Relaxed surfaces of Be8PbSn7As12P4 (P1)

Miller indices refer to the conventional cell with roughly a = 7.8 Å, b = 12.5 Å, c = 7.8 Å, alpha = 71.7°, beta = 90.0°, gamma = 71.7°. A slab's termination, or an adsorbate's site, needn't be the most stable one. Unless it was free, the lattice is the bulk crystal's, which may come from another functional.

A (001) slab (24 As, 16 Be, 8 P, 2 Pb and 14 Sn atoms), relaxed in r2SCAN with the first 27 atoms held:
64
Lattice="7.8807 0 0 -3.9126 11.8707 0 0 0 29.0634" pbc="T T F"
As -0.711 8.823 11.63
Sn -0.918 4.316 11.905
Be 2.943 4.348 11.922
P 1.214 5.674 12.189
As 4.765 5.569 12.574
Sn 4.964 1.009 12.789
Be 1.026 0.946 12.872
As 2.776 2.394 13.093
As -0.74 2.257 13.498
Be -0.983 9.618 13.747
Sn 3.042 9.593 13.742
P -2.706 10.946 13.979
As 0.838 10.84 14.413
Sn 1.036 6.296 14.65
Be 4.978 6.257 14.741
As -1.149 7.691 14.955
As 3.21 7.553 15.36
Sn 3.041 3.021 15.614
Be 6.86 3.058 15.616
P 5.153 4.406 15.901
As 0.823 4.248 16.269
Pb -2.889 11.585 16.514
Be 1.052 11.519 16.594
As 6.657 1.14 16.822
As 3.259 0.999 17.242
Sn -0.894 8.287 17.482
Be 2.931 8.313 17.488
As -1.121 10.4 7.521
As 3.265 10.426 7.731
Be -2.882 9.046 7.916
Sn 1.106 9.122 7.853
Sn 3.105 5.419 7.965
Pb 1.032 2.051 8.502
P 5.099 7.008 8.519
Be -1.065 5.8 8.722
As 0.936 6.743 8.846
As -1.123 3.68 9.367
Be 4.948 2.431 9.679
As 3.057 3.512 9.801
Be 2.98 10.924 10.004
Sn -0.964 10.95 10.086
P 5.15 0.393 10.338
As 0.762 0.338 10.697
Be 1.054 7.509 11.04
Sn 4.945 7.614 10.973
As 2.756 8.996 11.233
P 1.255 9.656 17.77
Sn 4.905 4.833 18.414
Be 0.957 4.924 18.501
As -2.836 9.75 18.472
As 2.77 6.342 18.644
As -0.824 6.187 19.095
Be 2.718 1.691 19.292
Sn 6.821 1.667 19.434
P 1.07 2.996 19.415
As 4.592 2.879 20.124
As -1.604 11.311 20.115
Sn 0.863 10.25 20.232
Be -1.12 7.437 20.905
Sn 2.925 7.432 20.987
Be -3.306 10.165 21.045
As 2.856 11.603 21.221
P 5.037 8.262 21.855
As 0.682 8.273 21.968

A (1-10) slab (24 As, 16 Be, 8 P, 2 Pb and 14 Sn atoms), relaxed in r2SCAN with the first 25 atoms held:
64
Lattice="7.8802 0 0 3.9051 16.271 0 0 0 25.7755" pbc="T T F"
P 10.602 13.296 10.884
Be 10.785 15.472 11.104
Sn 6.828 15.57 11.146
As 4.67 9.644 11.298
As 9.037 9.978 11.579
Be 8.879 12.243 11.739
Sn 4.84 12.204 11.775
As 7.119 6.325 11.941
P 2.676 6.619 12.22
Be 2.894 8.784 12.442
Sn 6.859 8.868 12.487
As 4.682 2.87 12.638
As 1.175 3.248 12.941
Pb 4.859 5.496 13.137
Be 8.895 5.522 13.11
As 10.998 15.851 13.35
P 6.641 16.134 13.617
Be 2.911 2.043 13.803
Sn 6.872 2.14 13.846
As 8.607 12.508 13.98
As 5.094 12.802 14.303
Be 4.937 15.067 14.487
Sn 8.776 15.061 14.489
As 3.119 9.159 14.692
P 6.674 9.439 14.959
As 3.027 10.958 7.535
As 4.974 15 7.866
As 8.68 14.952 7.957
As 8.638 7.458 8.245
Be 6.826 13.744 8.321
Sn 10.779 13.433 8.374
Be 4.861 10.334 8.619
P 6.724 11.556 8.583
Sn 8.87 9.99 8.918
As 3.207 3.978 9.06
As 5 8.16 9.259
Be 6.902 6.819 9.454
Sn 2.806 6.533 9.661
As 0.755 0.084 9.926
As 5.082 0.085 9.944
P 6.703 4.778 10.058
Sn 1 3.06 10.295
Be 4.863 3.629 10.542
As 7.04 12.855 10.585
Be 6.826 11.615 15.121
Sn 2.915 11.708 15.096
As 8.738 5.894 15.419
Be 4.995 8.215 15.376
As 5.008 6.055 15.803
As 2.995 2.41 16.039
Be 6.86 4.842 16.01
Sn 8.807 8.505 16.167
P 6.744 2.694 16.308
Be 4.946 1.545 16.627
As 4.731 15.231 16.716
Sn 2.85 4.925 17.009
As 8.918 15.561 17.06
Be 10.727 14.264 17.29
As 6.876 11.838 17.403
Be 8.811 10.905 17.505
Sn 0.926 1.547 17.589
P 10.577 12.072 17.597
Pb 4.719 10.204 17.76
Sn 6.743 14.422 18.309

A (110) slab (24 As, 16 Be, 8 P, 2 Pb and 14 Sn atoms), relaxed in r2SCAN with the first 27 atoms held:
64
Lattice="7.8802 0 0 3.9144 11.8885 0 0 0 29.0038" pbc="T T F"
P 6.655 7.497 11.55
Be 2.903 2.946 11.788
Sn 6.868 2.939 11.883
As 4.679 4.341 12.107
As 9.047 4.22 12.526
Sn 4.837 11.55 12.783
Be 8.878 11.579 12.796
As 3.129 1.044 13.047
P 6.683 0.914 13.412
Be 6.83 8.216 13.616
Sn 2.911 8.216 13.722
As 8.601 9.616 13.896
As 5.094 9.494 14.365
Sn 4.849 4.948 14.639
Be 8.888 4.998 14.659
As 7.053 6.339 14.907
P 2.731 6.208 15.273
Be 6.863 1.639 15.48
Sn 2.904 1.627 15.591
As 8.616 3.059 15.815
As 5.104 2.883 16.215
Pb 8.778 10.231 16.498
Be 4.934 10.266 16.51
As 11.038 11.661 16.768
P 6.595 11.526 17.149
Be 2.914 6.894 17.35
Sn 6.838 6.895 17.456
As 7.025 9.076 7.506
Sn 2.86 3.956 7.824
Sn 4.794 7.774 7.831
Be 8.862 7.786 7.837
P 10.575 9.033 7.765
As 8.702 5.65 8.372
Pb 4.785 0.752 8.505
Be 6.914 4.442 8.675
As 4.938 5.392 8.806
As 7.009 2.331 9.337
Be 1.027 1.214 9.598
P 2.835 2.236 9.748
Be 10.753 9.546 9.9
Sn 6.905 9.581 10.082
As 4.659 10.967 10.246
As 9.074 10.879 10.645
Sn 8.814 6.264 10.912
Be 4.933 6.286 10.953
As 3.133 7.658 11.199
As 4.623 8.315 17.696
Sn 8.849 3.466 18.41
Be 5.01 3.7 18.43
As 8.711 8.427 18.491
As 3.103 4.997 18.58
P 6.762 4.852 18.997
Be 3.073 0.284 19.136
As 4.82 1.653 19.299
Sn 7.025 0.259 19.398
As 1.325 1.514 20.127
As 7.446 10.009 20.081
Sn 5.005 8.898 20.239
Be 6.953 6.04 20.76
Sn 2.97 6.085 20.928
Be 9.242 8.91 20.92
P 10.917 10.231 21.062
As 5.219 6.875 21.91
As 8.683 6.936 21.869

A (011) slab (24 As, 16 Be, 8 P, 2 Pb and 14 Sn atoms), relaxed in r2SCAN with the first 27 atoms held:
64
Lattice="7.8807 0 0 -3.9172 11.8893 0 0 0 29.0092" pbc="T T F"
Sn 4.978 5.59 11.557
Be 1.041 5.574 11.67
P -2.706 10.114 11.84
As 0.838 10.303 12.245
Be -0.983 8.932 12.49
Sn 3.042 8.91 12.502
As 6.661 1.613 12.766
As 3.264 1.767 13.182
Pb 1.028 0.309 13.417
Be 4.969 0.307 13.521
P 1.214 4.881 13.743
As 4.765 5.04 14.109
Sn -0.918 3.644 14.371
Be 2.943 3.68 14.364
As -1.149 8.185 14.638
As 3.21 8.331 15.04
Sn 1.036 6.906 15.273
Be 4.978 6.933 15.369
P 1.223 11.489 15.596
As -3.113 11.596 16.028
Sn -0.894 10.232 16.236
Be 2.931 10.256 16.225
As 2.776 2.889 16.501
As -0.74 3.035 16.902
Sn 4.964 1.618 17.13
Be 1.026 1.621 17.234
P 5.153 6.215 17.431
As -1.172 5.67 7.148
As 3.243 5.843 7.297
Sn 1.077 4.884 8.143
P 1.186 8.928 8.106
Be 4.956 4.833 8.277
Be 2.849 7.661 8.707
Sn -0.914 7.724 8.783
As 2.743 0.302 8.916
As 4.674 8.992 8.864
Sn 0.964 10.881 9.654
As 7.071 0.402 9.772
Be -2.906 10.994 9.821
P 5.101 3.596 10.001
As 0.84 3.686 10.431
Sn 3.02 2.239 10.606
Be 6.832 2.442 10.56
As 2.807 6.873 10.909
As -0.716 6.998 11.336
As 0.819 6.351 17.801
Be -0.998 4.998 18.045
Sn 3.012 4.95 18.095
As 2.737 9.525 18.366
As -0.705 9.633 18.773
Sn 4.933 8.261 18.945
Be 1.061 8.213 19.136
P 1.128 0.905 19.287
Be -0.99 11.744 19.437
As 4.819 1.018 19.696
As -0.985 4.106 20.187
Sn 3.115 11.399 20.225
Be 4.94 3.161 20.338
As 3.146 4.351 20.632
Sn -0.85 6.465 21.199
Be 2.994 6.487 21.183
P 1.26 7.71 21.261
Pb 1.075 2.627 21.38
As 4.811 7.798 21.524

A (120) slab (24 As, 16 Be, 8 P, 2 Pb and 14 Sn atoms), relaxed in r2SCAN with the first 25 atoms held:
64
Lattice="7.8802 0 0 3.9191 16.3079 0 0 0 25.0293" pbc="T T F"
Be 6.835 14.123 10.495
Sn 10.796 14.074 10.59
As 7.058 11.864 10.789
P 10.616 11.58 11.055
Sn 0.923 1.163 11.272
Be 4.963 1.182 11.297
As 8.605 15.242 11.383
As 5.099 14.919 11.744
Be 2.903 4.539 11.883
Sn 6.868 4.49 11.965
As 3.129 2.272 12.137
P 6.683 1.991 12.403
Be 4.951 7.888 12.632
Sn 8.79 7.886 12.626
As 4.679 5.636 12.803
As 9.047 5.338 13.121
Be 2.919 11.245 13.217
Sn 6.842 11.197 13.312
As 3.131 8.982 13.476
P 6.655 8.699 13.744
Be 4.939 14.629 14.006
Pb 8.783 14.604 13.979
As 4.669 12.368 14.162
As 9.046 11.981 14.46
Be 6.863 1.694 14.574
Sn 2.918 0.559 7.414
As 4.184 11.267 7.38
As 9.627 10.911 7.574
Sn 8.751 13.282 7.767
Be 4.701 13.376 7.792
As 10.904 14.796 8.016
Pb 4.735 4.04 8.079
P 6.543 14.351 8.331
Be 6.787 0.674 8.455
As 0.805 1.753 8.707
Sn 2.885 7.287 8.9
As 4.859 1.428 9.057
Be 0.97 3.962 9.15
As 6.985 5.109 9.416
Be 6.904 7.305 9.747
P 2.76 4.882 9.757
Sn 4.838 10.74 9.873
Be 8.951 10.802 9.933
As 8.704 8.526 10.063
As 4.969 8.172 10.351
Sn 3.009 1.867 14.754
As 11.085 15.763 14.989
P 6.584 15.619 15.084
As 8.613 3.092 15.254
Sn 4.885 5.216 15.425
Be 8.957 5.323 15.503
As 7.127 6.579 15.932
As 5.206 2.619 15.961
Be 6.822 8.828 15.953
Sn 3.006 8.615 16.064
As 8.707 10.224 16.368
P 2.774 6.128 16.54
Sn 4.925 11.967 16.818
Be 7.301 14.839 16.883
Sn 9.853 14.932 17.215
As 5.13 9.422 17.328
Be 8.87 12.086 17.564
As 6.952 13.104 18.034
P 10.77 12.842 18.103

A (12-1) slab (36 As, 24 Be, 12 P, 3 Pb and 21 Sn atoms), relaxed in r2SCAN with the first 32 atoms held:
96
Lattice="11.1413 0 0 5.5321 15.8065 0 0 0 24.7555" pbc="T T F"
As 11.102 14.996 11.165
As 5.566 15.059 11.162
Be 4.122 0.958 11.334
Be 9.692 0.981 11.31
As 5.261 2.934 11.363
As 10.819 2.963 11.375
Be 4.213 4.953 11.352
Be 9.783 4.986 11.385
Sn 4.18 8.825 11.385
Sn 9.745 8.84 11.369
As 5.894 10.788 11.357
As 11.414 10.846 11.364
Sn 9.693 12.804 11.397
Pb 15.267 12.801 11.393
P 5.542 6.684 11.548
P 11.125 6.713 11.557
As 2.775 5.12 13.119
As 8.335 5.133 13.148
As 8.645 0.971 13.332
Be 6.873 6.89 13.28
Be 12.478 6.892 13.277
As 7.982 8.876 13.287
As 13.597 8.882 13.344
Be 6.981 10.909 13.346
Be 12.55 10.91 13.347
As 3.086 0.984 13.362
Sn 1.355 2.935 13.373
Sn 6.927 2.935 13.372
Sn 6.952 14.785 13.361
Sn 12.502 14.777 13.369
P 8.318 12.645 13.529
P 13.853 12.641 13.593
Pb 3.901 0.855 7.04
As 5.608 3.102 7.086
As 11.231 3.101 7.151
As 10.914 6.856 7.27
As 5.267 6.961 7.349
As 11.51 14.748 7.256
As 5.925 14.76 7.264
P 11.286 10.506 7.434
P 5.736 10.597 7.438
Be 4.595 4.925 7.764
Sn 10.203 12.644 7.806
Sn 10.031 0.939 7.858
Be 10.09 4.908 7.862
Be 10.094 8.825 7.864
Be 4.507 8.948 7.907
Sn 4.531 12.649 7.854
As 8.321 9.071 9.177
As 13.869 9.095 9.218
Sn 6.879 2.895 9.307
Sn 12.445 6.891 9.328
Be 12.41 10.84 9.265
Be 6.9 10.856 9.281
As 8.052 12.83 9.332
As 13.522 12.836 9.285
Be 12.468 14.847 9.329
Sn 1.459 2.845 9.429
As 3.055 4.936 9.404
Sn 6.887 6.886 9.355
Be 7.026 14.889 9.404
As 8.578 4.892 9.453
P 2.845 0.76 9.572
P 8.262 0.758 9.606
As 5.465 11.069 15.098
As 11.041 11.107 15.1
As 11.48 6.747 15.32
As 5.827 6.857 15.297
Sn 4.133 8.824 15.344
Be 15.199 12.846 15.314
Be 9.628 12.871 15.293
Be 9.752 1.031 15.367
Be 4.167 1.066 15.397
Sn 9.67 4.848 15.438
Sn 4.135 4.869 15.393
Pb 9.702 8.762 15.364
As 5.215 14.814 15.361
As 10.777 14.846 15.375
P 11.097 2.737 15.49
P 5.545 2.76 15.506
Be 1.626 2.994 16.786
Be 7.217 3.048 16.801
Be 7.303 6.914 16.932
Be 12.942 6.966 16.927
Sn 7.243 10.807 16.943
Sn 12.836 10.869 16.919
Sn 7.289 14.982 16.92
Sn 12.862 15.005 16.919
As 2.969 1.321 17.39
As 8.557 1.34 17.351
As 2.539 4.937 17.4
As 8.156 4.947 17.501
P 13.979 8.74 17.542
As 8.702 12.857 17.467
As 14.29 12.894 17.504
P 8.305 8.683 17.64

A (12-1) slab (36 As, 24 Be, 12 P, 3 Pb and 21 Sn atoms), relaxed in r2SCAN with the first 32 atoms held:
96
Lattice="11.1413 0 0 5.5321 15.8065 0 0 0 24.7555" pbc="T T F"
As 11.102 14.996 11.165
As 5.566 15.059 11.162
Be 4.122 0.958 11.334
Be 9.692 0.981 11.31
As 5.261 2.934 11.363
As 10.819 2.963 11.375
Be 4.213 4.953 11.352
Be 9.783 4.986 11.385
Sn 4.18 8.825 11.385
Sn 9.745 8.84 11.369
As 5.894 10.788 11.357
As 11.414 10.846 11.364
Sn 9.693 12.804 11.397
Pb 15.267 12.801 11.393
P 5.542 6.684 11.548
P 11.125 6.713 11.557
As 2.775 5.12 13.119
As 8.335 5.133 13.148
As 8.645 0.971 13.332
Be 6.873 6.89 13.28
Be 12.478 6.892 13.277
As 7.982 8.876 13.287
As 13.597 8.882 13.344
Be 6.981 10.909 13.346
Be 12.55 10.91 13.347
As 3.086 0.984 13.362
Sn 1.355 2.935 13.373
Sn 6.927 2.935 13.372
Sn 6.952 14.785 13.361
Sn 12.502 14.777 13.369
P 8.318 12.645 13.529
P 13.853 12.641 13.593
Pb 3.98 0.875 7.104
As 5.661 3.129 7.054
As 11.231 3.097 7.147
As 11.531 14.725 7.249
As 5.284 6.949 7.333
As 10.902 6.855 7.288
As 5.925 14.759 7.268
P 11.291 10.501 7.427
P 5.733 10.59 7.438
Be 4.586 4.918 7.766
Sn 10.199 12.631 7.807
Sn 10.03 0.938 7.857
Be 10.088 4.898 7.861
Be 10.091 8.83 7.867
Be 4.509 8.932 7.9
Sn 4.532 12.645 7.851
As 8.319 9.071 9.179
As 13.873 9.093 9.213
Sn 6.879 2.9 9.306
Sn 12.452 6.887 9.336
Be 12.412 10.836 9.264
Be 6.899 10.854 9.279
As 8.053 12.829 9.331
As 13.52 12.837 9.281
Be 12.474 14.847 9.338
Sn 1.453 2.853 9.43
As 3.057 4.93 9.398
Sn 6.883 6.886 9.351
Be 7.023 14.883 9.404
As 8.581 4.897 9.455
P 2.831 0.76 9.581
P 8.262 0.763 9.606
As 5.463 11.068 15.096
As 11.041 11.108 15.101
As 11.477 6.752 15.319
As 5.825 6.856 15.297
Sn 4.131 8.822 15.344
Be 15.2 12.846 15.314
Be 9.628 12.873 15.292
Be 9.752 1.03 15.368
Be 4.17 1.065 15.398
Sn 9.674 4.848 15.436
Sn 4.128 4.869 15.394
Pb 9.7 8.764 15.365
As 5.217 14.813 15.362
As 10.778 14.847 15.374
P 11.098 2.737 15.492
P 5.542 2.762 15.503
Be 1.625 2.998 16.789
Be 7.215 3.043 16.798
Be 7.296 6.921 16.933
Be 12.94 6.959 16.928
Sn 7.24 10.812 16.944
Sn 12.835 10.865 16.92
Sn 7.291 14.985 16.92
Sn 12.863 15.002 16.92
As 2.972 1.325 17.389
As 8.555 1.338 17.351
As 2.543 4.934 17.412
As 8.147 4.949 17.49
P 13.978 8.736 17.542
As 8.703 12.86 17.466
As 14.289 12.89 17.503
P 8.299 8.687 17.641

A (021) slab (24 As, 16 Be, 8 P, 2 Pb and 14 Sn atoms), relaxed in r2SCAN with the first 25 atoms held:
64
Lattice="7.8807 0 0 -3.9219 16.3093 0 0 0 25.0496" pbc="T T F"
Be 4.978 5.554 10.462
As 2.739 15.942 10.568
As -0.658 16.268 10.868
Be 2.943 2.2 11.049
Sn 6.963 2.171 11.072
P -2.711 12.503 11.287
As 0.834 12.856 11.562
Pb -2.894 15.077 11.742
Be 1.047 15.123 11.835
As 2.772 9.178 11.969
As -0.716 9.491 12.262
Be -0.988 11.747 12.403
Sn 3.037 11.733 12.424
P 5.153 5.854 12.625
As 0.823 6.125 12.921
Sn 4.974 8.347 13.096
Be 1.036 8.384 13.203
As 2.776 2.469 13.312
As 7.141 2.782 13.603
Be -1.02 5.042 13.739
Sn 3.041 5.025 13.772
P 1.219 15.439 14.004
As -3.118 15.731 14.34
Sn 4.964 1.625 14.451
Be 1.026 1.674 14.543
P 5.021 0.505 6.869
As 0.979 0.763 6.982
Be 3.005 16.072 7.42
As -1.093 13.411 7.647
Sn 5.947 2.559 7.818
Be 0.592 2.45 8.187
Sn -0.907 15.94 8.194
P 1.247 10.068 8.51
As 3.131 14.218 8.641
Sn 0.98 12.557 8.977
Be -2.821 12.93 8.954
As -1.252 6.55 9.066
As 4.789 10.738 9.343
Be 2.901 9.321 9.645
Sn -0.869 9.158 9.658
As 3.254 7.036 9.789
P 1.219 3.18 10.038
As 4.744 3.291 10.098
Sn 0.947 5.788 10.297
As -1 12.04 14.671
As 3.11 12.361 14.981
Be 2.874 14.635 15.137
Sn -0.881 14.584 15.195
P 1.203 8.776 15.323
Be 4.955 11.199 15.291
As 4.886 8.989 15.642
Be 3.005 7.845 15.915
As -0.914 5.363 15.965
As 3.183 5.642 16.329
Sn 1.049 11.192 16.271
Be 5.065 4.555 16.566
P 1.33 1.871 16.706
Sn -0.765 7.895 16.791
As 4.883 2.355 17.014
Be 3.193 0.932 17.235
Sn 7.013 0.795 17.279
As 2.195 14.741 17.498
Pb 1.035 4.457 17.724
As -0.232 15.134 17.682

A (1-11) slab (36 As, 24 Be, 12 P, 3 Pb and 21 Sn atoms), relaxed in r2SCAN with the first 32 atoms held:
96
Lattice="11.1479 0 0 -5.5765 15.7765 0 0 0 24.8128" pbc="T T F"
As -1.398 15.481 11.167
As 4.139 15.544 11.168
Pb 2.714 1.939 11.367
Sn 8.288 1.94 11.361
As -1.15 3.92 11.384
As 4.471 3.975 11.378
Sn 2.718 5.914 11.408
Sn 8.281 5.899 11.394
Be -2.792 9.883 11.408
Be 2.781 9.916 11.375
P -1.71 11.788 11.391
P 3.877 11.816 11.381
Be -2.794 13.697 11.375
Be 2.784 13.72 11.399
As -1.431 8.067 11.603
As 4.132 8.097 11.591
As 1.361 9.621 13.126
As 6.924 9.609 13.155
P 6.616 5.886 13.307
Be 0.011 7.796 13.346
Be 5.551 7.798 13.346
Sn -0.075 11.788 13.339
Sn 5.5 11.788 13.34
Be -0.004 3.974 13.37
Be 5.569 3.974 13.368
P 1.09 5.881 13.364
As -3.939 13.774 13.355
As 1.646 13.761 13.384
Sn -0.063 15.742 13.39
Sn 5.488 15.747 13.394
As 6.93 2.149 13.577
As 1.32 2.152 13.645
As 4.299 11.464 7.067
As -1.339 11.572 7.098
As 10.115 0.137 7.236
As 4.5 0.059 7.28
As -1.211 4.285 7.332
P -1.583 7.908 7.327
P 3.985 7.858 7.327
As 4.368 4.229 7.356
Pb 3.068 13.748 7.706
Sn 3.05 2.157 7.834
Sn 8.646 2.201 7.828
Be -2.466 9.741 7.838
Be 3.113 9.697 7.826
Sn -2.49 13.759 7.809
Be 3.12 6.011 7.893
Be 8.696 6.065 7.877
As 1.339 5.66 9.187
As 6.923 5.674 9.164
P 1.019 1.971 9.315
Be -0.067 3.876 9.326
Be 5.544 3.873 9.334
Sn -0.119 7.833 9.31
Sn 5.451 7.829 9.308
Be 5.573 0.069 9.385
Be 11.115 0.071 9.364
P 6.658 1.974 9.385
As 1.61 9.805 9.423
As 7.19 9.791 9.446
Sn -0.088 11.772 9.425
Sn 5.493 11.753 9.409
As -4.295 13.998 9.622
As 1.278 14 9.672
As 9.673 3.646 15.129
As 4.084 3.692 15.121
Sn 2.706 5.918 15.334
As 4.396 7.888 15.312
As -1.104 7.976 15.334
Be 2.78 1.842 15.387
Be 8.348 1.816 15.366
Pb 8.277 5.962 15.36
Sn -2.91 9.877 15.447
Sn 2.674 9.86 15.415
Be -2.833 13.837 15.393
Be 2.744 13.808 15.424
P -1.708 15.725 15.358
P 3.86 15.697 15.371
As -1.449 12.045 15.563
As 4.136 12.02 15.569
Be 5.858 7.961 16.948
Be 5.916 11.65 16.861
Be 0.329 11.677 16.855
Sn -5.287 15.519 16.918
Sn 0.284 15.539 16.912
Sn 0.313 3.908 16.954
Sn 5.857 3.952 16.972
Be 0.353 7.95 16.953
P 1.195 9.82 17.39
P 6.768 9.797 17.425
As -3.981 13.439 17.392
As 1.578 13.452 17.412
As 1.732 1.838 17.51
As 7.289 1.867 17.476
As 1.463 6.103 17.669
As 6.932 6.14 17.767

A (-121) slab (36 As, 24 Be, 12 P, 3 Pb and 21 Sn atoms), relaxed in r2SCAN with the first 32 atoms held:
96
Lattice="11.1413 0 0 5.5335 15.809 0 0 0 24.7539" pbc="T T F"
As 5.57 0.811 11.225
As 11.175 0.808 11.162
Sn 1.42 3.006 11.448
As 5.249 4.973 11.405
As 10.832 4.96 11.433
Sn 6.926 6.97 11.443
Sn 12.498 6.969 11.442
Be 6.874 10.829 11.439
Be 12.479 10.826 11.437
As 5.845 12.866 11.424
Be 6.98 14.849 11.371
Be 12.553 14.848 11.372
Sn 6.97 3.013 11.455
As 11.465 12.859 11.483
P 5.543 9.096 11.635
P 11.126 9.105 11.607
As 8.335 10.688 13.195
As 13.917 10.659 13.208
Be 9.784 8.924 13.333
Sn 4.161 1.031 13.418
Pb 9.735 1.027 13.421
Be 4.121 4.897 13.386
Be 9.693 4.92 13.409
As 3.074 6.919 13.407
As 8.657 6.948 13.394
Be 4.214 8.891 13.365
Sn 9.752 12.876 13.445
Sn 15.316 12.86 13.43
As 8.028 14.835 13.399
As 13.553 14.778 13.404
P 2.786 3.162 13.588
P 8.321 3.227 13.592
As 11.116 12.672 7.056
As 5.437 12.722 7.151
As 5.197 1.062 7.294
As 10.75 1.094 7.257
As 5.713 8.906 7.324
As 11.258 8.924 7.262
P 5.365 5.266 7.452
P 10.924 5.283 7.493
Be 12.18 10.834 7.837
Be 6.537 10.87 7.839
Sn 6.55 3.209 7.898
Sn 12.12 3.227 7.895
Be 6.588 6.947 7.925
Be 12.141 6.988 7.919
Sn 12.214 14.848 7.867
Sn 6.615 14.903 7.893
As 2.77 6.731 9.239
Be 4.245 4.994 9.336
As 8.353 6.71 9.251
Be 4.152 1.001 9.423
Be 9.721 0.973 9.401
As 3.093 3.015 9.395
As 8.655 2.981 9.409
Be 9.798 4.962 9.363
Sn 4.226 8.894 9.415
Sn 9.818 8.877 9.38
Pb 9.704 12.819 9.435
As 7.985 10.757 9.459
As 13.629 10.851 9.481
Sn 15.266 12.868 9.455
P 13.952 15.046 9.654
P 8.366 15.095 9.652
As 5.467 4.731 15.223
As 11.248 4.735 15.152
Be 6.962 3.023 15.307
As 10.885 8.899 15.33
As 5.858 0.996 15.432
Be 1.534 2.965 15.389
Sn 6.91 6.874 15.374
As 5.275 8.943 15.375
Be 12.474 14.774 15.446
As 0.386 1.002 15.481
Sn 12.642 6.944 15.493
Sn 6.982 10.921 15.478
Sn 12.542 10.918 15.465
P 5.601 13.071 15.523
Be 6.956 14.767 15.459
P 11.143 13.046 15.565
Be 9.469 12.76 16.846
Be 15.063 12.873 16.803
Sn 9.424 4.96 16.946
Be 9.344 8.808 16.903
Sn 3.738 0.854 17.002
Sn 9.402 0.862 16.953
Be 3.722 8.855 17.007
As 14.225 10.932 17.415
As 8.149 14.444 17.408
As 13.707 14.527 17.401
As 7.944 2.948 17.487
As 2.408 2.954 17.494
P 8.269 7.074 17.542
As 8.601 10.822 17.466
P 2.779 7.107 17.595
Pb 4.42 4.911 17.838

A (-121) slab (36 As, 24 Be, 12 P, 3 Pb and 21 Sn atoms), relaxed in r2SCAN with the first 32 atoms held:
96
Lattice="11.1413 0 0 5.5335 15.809 0 0 0 24.7539" pbc="T T F"
As 5.57 0.811 11.225
As 11.175 0.808 11.162
Sn 1.42 3.006 11.448
As 5.249 4.973 11.405
As 10.832 4.96 11.433
Sn 6.926 6.97 11.443
Sn 12.498 6.969 11.442
Be 6.874 10.829 11.439
Be 12.479 10.826 11.437
As 5.845 12.866 11.424
Be 6.98 14.849 11.371
Be 12.553 14.848 11.372
Sn 6.97 3.013 11.455
As 11.465 12.859 11.483
P 5.543 9.096 11.635
P 11.126 9.105 11.607
As 8.335 10.688 13.195
As 13.917 10.659 13.208
Be 9.784 8.924 13.333
Sn 4.161 1.031 13.418
Pb 9.735 1.027 13.421
Be 4.121 4.897 13.386
Be 9.693 4.92 13.409
As 3.074 6.919 13.407
As 8.657 6.948 13.394
Be 4.214 8.891 13.365
Sn 9.752 12.876 13.445
Sn 15.316 12.86 13.43
As 8.028 14.835 13.399
As 13.553 14.778 13.404
P 2.786 3.162 13.588
P 8.321 3.227 13.592
As 11.115 12.674 7.054
As 5.437 12.721 7.15
As 5.199 1.063 7.295
As 10.752 1.093 7.258
As 5.713 8.906 7.321
As 11.266 8.925 7.266
P 5.369 5.268 7.454
P 10.926 5.282 7.492
Be 12.184 10.84 7.835
Be 6.539 10.869 7.836
Sn 6.552 3.209 7.899
Sn 12.12 3.226 7.895
Be 6.591 6.95 7.924
Be 12.145 6.986 7.92
Sn 12.216 14.848 7.865
Sn 6.617 14.901 7.891
As 2.773 6.733 9.241
Be 4.245 4.994 9.333
As 8.354 6.71 9.251
Be 4.153 1.002 9.423
Be 9.721 0.974 9.401
As 3.094 3.015 9.397
As 8.657 2.981 9.41
Be 9.8 4.962 9.361
Sn 4.23 8.897 9.417
Sn 9.818 8.878 9.379
Pb 9.704 12.821 9.435
As 7.986 10.758 9.458
As 13.63 10.852 9.48
Sn 15.267 12.868 9.455
P 13.953 15.046 9.654
P 8.367 15.096 9.65
As 5.499 4.731 15.202
As 11.246 4.743 15.151
Be 6.963 3.019 15.307
As 10.882 8.906 15.327
As 5.855 0.994 15.433
Be 1.521 2.971 15.373
Sn 6.919 6.894 15.372
As 5.268 8.934 15.381
Be 12.469 14.777 15.448
As 0.387 0.999 15.491
Sn 12.638 6.953 15.491
Sn 6.973 10.917 15.472
Sn 12.546 10.92 15.47
P 5.593 13.067 15.531
Be 6.956 14.762 15.464
P 11.145 13.045 15.56
Be 9.474 12.768 16.843
Be 15.053 12.865 16.814
Sn 9.423 4.962 16.947
Be 9.35 8.802 16.905
Sn 3.739 0.834 17
Sn 9.394 0.86 16.956
Be 3.718 8.861 17.001
As 8.613 10.82 17.446
As 14.198 10.928 17.437
As 8.144 14.433 17.418
As 13.703 14.525 17.4
As 2.351 2.908 17.512
As 7.941 2.951 17.488
P 8.268 7.073 17.546
P 2.691 7.152 17.645
Pb 4.277 4.939 17.706
